Relaxed structures from a DFT study of (hexafluoroacetylacetonato)(vinyltrimethylsilane)copper adsorbed on bare Cu(111)

They can include metastable forms and reference structures, such as a clean host or a free molecule. Learned potentials proposed many of the starting structures, and made any amorphous part.

The free adsorbate (C10CuF6H13O2Si), relaxed in rev-vdW-DF2:
33
C10CuF6H13O2Si
Cu -0.491 -0.179 1.055
F 0.418 3.213 -1.925
C -0.294 3.583 -0.835
F -1.225 4.477 -1.237
F 0.548 4.218 0.012
C -0.903 2.341 -0.152
O -0.028 1.496 0.205
C -2.293 2.267 -0.002
C -2.927 1.174 0.604
C -4.466 1.188 0.729
F -4.998 0.117 0.099
F -4.829 1.126 2.03
F -5.029 2.298 0.199
O -2.4 0.129 1.086
H -2.902 3.087 -0.369
C -0.043 -1.958 1.796
C 1.118 -1.296 1.372
Si 1.997 -1.572 -0.278
C 0.717 -1.908 -1.614
C 2.995 -0.038 -0.681
C 3.126 -3.064 -0.088
H -0.544 -2.691 1.154
H -0.326 -2.002 2.852
H 1.697 -0.784 2.156
H 0.065 -2.757 -1.361
H 1.216 -2.151 -2.565
H 0.078 -1.029 -1.792
H 3.739 0.17 0.104
H 2.345 0.844 -0.773
H 3.541 -0.164 -1.629
H 2.551 -3.972 0.15
H 3.683 -3.252 -1.019
H 3.862 -2.911 0.716

The free adsorbate (C10CuF6H13O2Si), relaxed in vdW-DF2:
33
C10CuF6H13O2Si
Cu -0.547 -0.204 0.999
F 0.298 3.306 -2.002
C -0.355 3.663 -0.85
F -1.287 4.61 -1.185
F 0.561 4.262 -0.025
C -0.965 2.41 -0.167
O -0.092 1.53 0.125
C -2.352 2.37 0.05
C -3.004 1.277 0.649
C -4.546 1.339 0.821
F -5.146 0.342 0.095
F -4.892 1.162 2.134
F -5.092 2.529 0.411
O -2.498 0.193 1.079
H -2.944 3.214 -0.26
C -0.07 -2.052 1.72
C 1.096 -1.387 1.325
Si 2.055 -1.65 -0.3
C 0.851 -2.119 -1.684
C 2.981 -0.058 -0.711
C 3.279 -3.066 -0.003
H -0.566 -2.76 1.062
H -0.371 -2.107 2.761
H 1.648 -0.886 2.123
H 0.257 -3.001 -1.429
H 1.4 -2.351 -2.601
H 0.161 -1.302 -1.912
H 3.659 0.223 0.099
H 2.291 0.774 -0.872
H 3.583 -0.182 -1.616
H 2.759 -3.997 0.238
H 3.889 -3.244 -0.894
H 3.958 -2.839 0.823
